Relaxed structures from a DFT study of TiCp adsorbed on Al-terminated γ-TiAl(110)

They can include metastable forms and reference structures, such as a clean host or a free molecule. Learned potentials proposed many of the starting structures, and made any amorphous part.

A slab (Al48C5H5Ti37, net moment 0.7 μB), relaxed in rev-vdW-DF2 with the first 48 atoms held:
95
Lattice="12.1905 0 0 -4.0635 11.2331 0 0 0 25" pbc="T T F"
Al 0 1.404 6
Al 4.064 1.404 6
Al 8.127 1.404 6
Al 0 4.212 6
Al 4.064 4.212 6
Al 8.127 4.212 6
Al 0 7.021 6
Al 4.064 7.021 6
Al 8.127 7.021 6
Al 0 9.829 6
Al 4.064 9.829 6
Al 8.127 9.829 6
Ti 2.032 0 7.404
Ti 6.095 0 7.404
Ti 10.159 0 7.404
Ti 2.032 2.808 7.404
Ti 6.095 2.808 7.404
Ti 10.159 2.808 7.404
Ti -2.032 5.617 7.404
Ti 2.032 5.617 7.404
Ti 6.095 5.617 7.404
Ti -2.032 8.425 7.404
Ti 2.032 8.425 7.404
Ti 6.095 8.425 7.404
Al 0 1.404 8.808
Al 4.064 1.404 8.808
Al 8.127 1.404 8.808
Al 0 4.212 8.808
Al 4.064 4.212 8.808
Al 8.127 4.212 8.808
Al 0 7.021 8.808
Al 4.064 7.021 8.808
Al 8.127 7.021 8.808
Al 0 9.829 8.808
Al 4.064 9.829 8.808
Al 8.127 9.829 8.808
Ti 2.032 0 10.212
Ti 6.095 0 10.212
Ti 10.159 0 10.212
Ti 2.032 2.808 10.212
Ti 6.095 2.808 10.212
Ti 10.159 2.808 10.212
Ti -2.032 5.617 10.212
Ti 2.032 5.617 10.212
Ti 6.095 5.617 10.212
Ti -2.032 8.425 10.212
Ti 2.032 8.425 10.212
Ti 6.095 8.425 10.212
Al 0.003 1.415 11.632
Al 4.065 1.399 11.64
Al 8.122 1.394 11.639
Al 0.005 4.224 11.638
Al 4.062 4.216 11.64
Al 8.124 4.202 11.633
Al -0.016 7.013 11.64
Al 4.082 7.011 11.64
Al 8.125 7.005 11.618
Al -0.019 9.838 11.64
Al 4.081 9.838 11.639
Al 8.127 9.843 11.617
Ti 2.035 8.426 12.942
Ti 2.022 0.004 13.047
Ti 10.169 0 13.046
Ti 2.031 2.83 13.048
Ti 10.16 2.809 13.045
Ti 6.101 5.612 13.05
Ti 10.15 5.618 13.048
Ti -2.107 8.425 13.016
Ti 6.166 8.424 13.016
Ti 6.094 2.787 13.05
Ti 2.034 5.653 13.094
Ti 2.03 11.197 13.096
Al 0.002 1.416 14.361
Al 4.044 1.401 14.369
Al 8.141 1.396 14.368
Al -0.012 4.222 14.367
Al 4.079 4.214 14.369
Al 8.125 4.201 14.362
Al -0.069 7.03 14.4
Al 4.133 7.028 14.403
Al 8.124 7.008 14.371
Al -0.075 9.822 14.399
Al 4.137 9.822 14.399
Al 8.127 9.84 14.37
Ti 2.031 8.438 15.574
H 0.838 6.523 17.637
H 3.533 6.742 17.629
C 1.404 7.45 17.605
C 2.825 7.566 17.59
C 0.856 8.766 17.613
H -0.201 9.017 17.64
C 3.15 8.956 17.587
H 4.152 9.377 17.611
C 1.934 9.69 17.6
H 1.843 10.773 17.57

A slab (Al48C5H5Ti37, net moment 0.7 μB), relaxed in rev-vdW-DF2 with the first 48 atoms held:
95
Lattice="12.1905 0 0 -4.0635 11.2331 0 0 0 25" pbc="T T F"
Al 0 1.404 6
Al 4.064 1.404 6
Al 8.127 1.404 6
Al 0 4.212 6
Al 4.064 4.212 6
Al 8.127 4.212 6
Al 0 7.021 6
Al 4.064 7.021 6
Al 8.127 7.021 6
Al 0 9.829 6
Al 4.064 9.829 6
Al 8.127 9.829 6
Ti 2.032 0 7.404
Ti 6.095 0 7.404
Ti 10.159 0 7.404
Ti 2.032 2.808 7.404
Ti 6.095 2.808 7.404
Ti 10.159 2.808 7.404
Ti -2.032 5.617 7.404
Ti 2.032 5.617 7.404
Ti 6.095 5.617 7.404
Ti -2.032 8.425 7.404
Ti 2.032 8.425 7.404
Ti 6.095 8.425 7.404
Al 0 1.404 8.808
Al 4.064 1.404 8.808
Al 8.127 1.404 8.808
Al 0 4.212 8.808
Al 4.064 4.212 8.808
Al 8.127 4.212 8.808
Al 0 7.021 8.808
Al 4.064 7.021 8.808
Al 8.127 7.021 8.808
Al 0 9.829 8.808
Al 4.064 9.829 8.808
Al 8.127 9.829 8.808
Ti 2.032 0 10.212
Ti 6.095 0 10.212
Ti 10.159 0 10.212
Ti 2.032 2.808 10.212
Ti 6.095 2.808 10.212
Ti 10.159 2.808 10.212
Ti -2.032 5.617 10.212
Ti 2.032 5.617 10.212
Ti 6.095 5.617 10.212
Ti -2.032 8.425 10.212
Ti 2.032 8.425 10.212
Ti 6.095 8.425 10.212
Al 0.017 1.413 11.639
Al 4.064 1.419 11.617
Al 8.108 1.413 11.64
Al -0.005 4.202 11.639
Al 4.066 4.224 11.632
Al 8.128 4.208 11.64
Al -0.003 7.01 11.633
Al 4.069 7.032 11.638
Al 8.126 7.025 11.639
Al -0.002 9.813 11.618
Al 4.047 9.821 11.64
Al 8.146 9.819 11.64
Ti 10.162 0.001 12.942
Ti 6.02 0 13.016
Ti 2.042 2.809 13.046
Ti 6.085 2.812 13.047
Ti 2.033 5.618 13.045
Ti 6.095 5.638 13.048
Ti -2.026 8.421 13.049
Ti 2.023 8.426 13.048
Ti -1.961 11.232 13.016
Ti 10.157 2.772 13.096
Ti 10.157 5.595 13.05
Ti 6.097 8.462 13.094
Al 0.074 1.397 14.399
Al 4.064 1.415 14.37
Al 8.052 1.398 14.399
Al 0.014 4.204 14.368
Al 4.066 4.224 14.361
Al 8.107 4.21 14.369
Al -0.002 7.009 14.362
Al 4.051 7.03 14.367
Al 8.143 7.022 14.369
Al -0.003 9.817 14.371
Al 3.994 9.839 14.4
Al 8.197 9.836 14.403
Ti 10.159 0.013 15.574
C 8.989 0.344 17.615
C 11.282 0.538 17.583
H 7.931 0.593 17.644
H 0.093 0.961 17.604
C 10.065 1.269 17.598
H 9.972 2.353 17.566
H 4.911 9.334 17.643
H 7.606 9.558 17.629
C 5.475 10.262 17.608
C 6.895 10.38 17.59

A slab (Al48C5H5Ti37, net moment 0.7 μB), relaxed in rev-vdW-DF2 with the first 48 atoms held:
95
Lattice="12.1905 0 0 -4.0635 11.2331 0 0 0 25" pbc="T T F"
Al 0 1.404 6
Al 4.064 1.404 6
Al 8.127 1.404 6
Al 0 4.212 6
Al 4.064 4.212 6
Al 8.127 4.212 6
Al 0 7.021 6
Al 4.064 7.021 6
Al 8.127 7.021 6
Al 0 9.829 6
Al 4.064 9.829 6
Al 8.127 9.829 6
Ti 2.032 0 7.404
Ti 6.095 0 7.404
Ti 10.159 0 7.404
Ti 2.032 2.808 7.404
Ti 6.095 2.808 7.404
Ti 10.159 2.808 7.404
Ti -2.032 5.617 7.404
Ti 2.032 5.617 7.404
Ti 6.095 5.617 7.404
Ti -2.032 8.425 7.404
Ti 2.032 8.425 7.404
Ti 6.095 8.425 7.404
Al 0 1.404 8.808
Al 4.064 1.404 8.808
Al 8.127 1.404 8.808
Al 0 4.212 8.808
Al 4.064 4.212 8.808
Al 8.127 4.212 8.808
Al 0 7.021 8.808
Al 4.064 7.021 8.808
Al 8.127 7.021 8.808
Al 0 9.829 8.808
Al 4.064 9.829 8.808
Al 8.127 9.829 8.808
Ti 2.032 0 10.212
Ti 6.095 0 10.212
Ti 10.159 0 10.212
Ti 2.032 2.808 10.212
Ti 6.095 2.808 10.212
Ti 10.159 2.808 10.212
Ti -2.032 5.617 10.212
Ti 2.032 5.617 10.212
Ti 6.095 5.617 10.212
Ti -2.032 8.425 10.212
Ti 2.032 8.425 10.212
Ti 6.095 8.425 10.212
Al 0.003 1.415 11.633
Al 4.065 1.4 11.64
Al 8.122 1.393 11.638
Al 0.005 4.223 11.639
Al 4.062 4.217 11.64
Al 8.124 4.201 11.632
Al -0.017 7.012 11.64
Al 4.082 7.011 11.639
Al 8.127 7.006 11.617
Al -0.018 9.838 11.64
Al 4.08 9.837 11.64
Al 8.129 9.845 11.618
Ti 2.031 8.424 12.942
Ti 2.027 0.004 13.05
Ti 10.167 -0.001 13.048
Ti 6.095 2.787 13.048
Ti 10.158 2.808 13.045
Ti 6.104 5.613 13.047
Ti 10.148 5.617 13.046
Ti -2.103 8.426 13.017
Ti 6.168 8.425 13.015
Ti 2.034 2.83 13.05
Ti 2.034 5.652 13.097
Ti 2.03 11.196 13.094
Al 0.002 1.415 14.361
Al 4.048 1.402 14.37
Al 8.139 1.396 14.367
Al -0.014 4.221 14.368
Al 4.083 4.215 14.369
Al 8.124 4.201 14.361
Al -0.073 7.028 14.4
Al 4.14 7.027 14.398
Al 8.126 7.01 14.37
Al -0.069 9.821 14.404
Al 4.133 9.82 14.4
Al 8.129 9.841 14.37
Ti 2.035 8.41 15.574
H 2.108 6.059 17.561
C 2.081 7.146 17.596
H -0.115 7.585 17.634
H 4.252 7.694 17.613
C 0.909 7.948 17.604
C 3.21 8.005 17.595
C 1.314 9.316 17.604
C 2.739 9.351 17.598
H 0.654 10.179 17.649
H 3.357 10.244 17.633

A slab (Al48C5H5Ti37, net moment 0.7 μB), relaxed in rev-vdW-DF2 with the first 48 atoms held:
95
Lattice="12.1905 0 0 -4.0635 11.2331 0 0 0 25" pbc="T T F"
Al 0 1.404 6
Al 4.064 1.404 6
Al 8.127 1.404 6
Al 0 4.212 6
Al 4.064 4.212 6
Al 8.127 4.212 6
Al 0 7.021 6
Al 4.064 7.021 6
Al 8.127 7.021 6
Al 0 9.829 6
Al 4.064 9.829 6
Al 8.127 9.829 6
Ti 2.032 0 7.404
Ti 6.095 0 7.404
Ti 10.159 0 7.404
Ti 2.032 2.808 7.404
Ti 6.095 2.808 7.404
Ti 10.159 2.808 7.404
Ti -2.032 5.617 7.404
Ti 2.032 5.617 7.404
Ti 6.095 5.617 7.404
Ti -2.032 8.425 7.404
Ti 2.032 8.425 7.404
Ti 6.095 8.425 7.404
Al 0 1.404 8.808
Al 4.064 1.404 8.808
Al 8.127 1.404 8.808
Al 0 4.212 8.808
Al 4.064 4.212 8.808
Al 8.127 4.212 8.808
Al 0 7.021 8.808
Al 4.064 7.021 8.808
Al 8.127 7.021 8.808
Al 0 9.829 8.808
Al 4.064 9.829 8.808
Al 8.127 9.829 8.808
Ti 2.032 0 10.212
Ti 6.095 0 10.212
Ti 10.159 0 10.212
Ti 2.032 2.808 10.212
Ti 6.095 2.808 10.212
Ti 10.159 2.808 10.212
Ti -2.032 5.617 10.212
Ti 2.032 5.617 10.212
Ti 6.095 5.617 10.212
Ti -2.032 8.425 10.212
Ti 2.032 8.425 10.212
Ti 6.095 8.425 10.212
Al -0.001 1.409 11.64
Al 4.061 1.393 11.632
Al 8.132 1.415 11.639
Al 0.019 4.203 11.639
Al 4.063 4.198 11.617
Al 8.11 4.204 11.639
Al 0.017 7.029 11.64
Al 4.065 7.036 11.618
Al 8.109 7.03 11.64
Al -0.005 9.818 11.638
Al 4.067 9.84 11.633
Al 8.128 9.825 11.639
Ti -2.032 5.616 12.942
Ti 6.095 -0.001 13.045
Ti 2.041 2.804 13.047
Ti 6.085 2.809 13.046
Ti 2.105 5.617 13.016
Ti 6.023 5.618 13.016
Ti 2.04 8.424 13.048
Ti 6.09 8.429 13.049
Ti -2.032 11.212 13.048
Ti 10.16 0.022 13.05
Ti 10.16 2.844 13.097
Ti -2.033 8.388 13.093
Al 0.02 1.407 14.369
Al 4.061 1.392 14.361
Al 8.113 1.413 14.368
Al 0.076 4.219 14.399
Al 4.062 4.201 14.37
Al 8.053 4.22 14.399
Al 0.069 7.012 14.4
Al 4.066 7.033 14.371
Al 8.058 7.013 14.403
Al 0.012 9.82 14.367
Al 4.066 9.84 14.362
Al 8.111 9.827 14.369
Ti 10.161 5.604 15.574
H 10.205 3.261 17.571
C 10.188 4.348 17.602
H 7.997 4.81 17.632
H 0.174 4.875 17.62
C -0.864 5.197 17.598
C 9.025 5.162 17.603
C -1.322 6.548 17.595
C 9.443 6.527 17.598
H -0.696 7.435 17.627
H 8.791 7.396 17.637

A slab (Al48C5H5Ti37, net moment 0.7 μB), relaxed in rev-vdW-DF2 with the first 48 atoms held:
95
Lattice="12.1905 0 0 -4.0635 11.2331 0 0 0 25" pbc="T T F"
Al 0 1.404 6
Al 4.064 1.404 6
Al 8.127 1.404 6
Al 0 4.212 6
Al 4.064 4.212 6
Al 8.127 4.212 6
Al 0 7.021 6
Al 4.064 7.021 6
Al 8.127 7.021 6
Al 0 9.829 6
Al 4.064 9.829 6
Al 8.127 9.829 6
Ti 2.032 0 7.404
Ti 6.095 0 7.404
Ti 10.159 0 7.404
Ti 2.032 2.808 7.404
Ti 6.095 2.808 7.404
Ti 10.159 2.808 7.404
Ti -2.032 5.617 7.404
Ti 2.032 5.617 7.404
Ti 6.095 5.617 7.404
Ti -2.032 8.425 7.404
Ti 2.032 8.425 7.404
Ti 6.095 8.425 7.404
Al 0 1.404 8.808
Al 4.064 1.404 8.808
Al 8.127 1.404 8.808
Al 0 4.212 8.808
Al 4.064 4.212 8.808
Al 8.127 4.212 8.808
Al 0 7.021 8.808
Al 4.064 7.021 8.808
Al 8.127 7.021 8.808
Al 0 9.829 8.808
Al 4.064 9.829 8.808
Al 8.127 9.829 8.808
Ti 2.032 0 10.212
Ti 6.095 0 10.212
Ti 10.159 0 10.212
Ti 2.032 2.808 10.212
Ti 6.095 2.808 10.212
Ti 10.159 2.808 10.212
Ti -2.032 5.617 10.212
Ti 2.032 5.617 10.212
Ti 6.095 5.617 10.212
Ti -2.032 8.425 10.212
Ti 2.032 8.425 10.212
Ti 6.095 8.425 10.212
Al -0.001 1.409 11.64
Al 4.061 1.393 11.632
Al 8.132 1.414 11.639
Al 0.019 4.203 11.64
Al 4.063 4.198 11.617
Al 8.11 4.203 11.639
Al 0.016 7.028 11.64
Al 4.065 7.036 11.618
Al 8.108 7.03 11.64
Al -0.005 9.818 11.638
Al 4.067 9.84 11.633
Al 8.128 9.825 11.639
Ti 10.156 5.616 12.942
Ti 6.094 -0.001 13.045
Ti 2.041 2.804 13.047
Ti 6.085 2.808 13.046
Ti 2.106 5.617 13.016
Ti 6.024 5.618 13.016
Ti 2.04 8.424 13.048
Ti 6.09 8.429 13.05
Ti -2.032 11.212 13.048
Ti 10.16 0.022 13.05
Ti 10.16 2.844 13.097
Ti -2.033 8.388 13.093
Al 0.02 1.407 14.369
Al 4.061 1.392 14.361
Al 8.113 1.413 14.368
Al 0.075 4.219 14.399
Al 4.063 4.201 14.37
Al 8.053 4.22 14.399
Al 0.069 7.011 14.4
Al 4.066 7.033 14.37
Al 8.057 7.013 14.403
Al 0.012 9.82 14.367
Al 4.066 9.84 14.362
Al 8.111 9.827 14.369
Ti 10.159 5.604 15.574
H 10.317 3.267 17.571
C 10.24 4.352 17.601
H 8.026 4.692 17.612
H 0.193 4.998 17.64
C 9.033 5.1 17.589
C -0.861 5.262 17.612
C 9.376 6.486 17.59
C -1.393 6.585 17.604
H 8.677 7.319 17.628
H -0.816 7.505 17.636
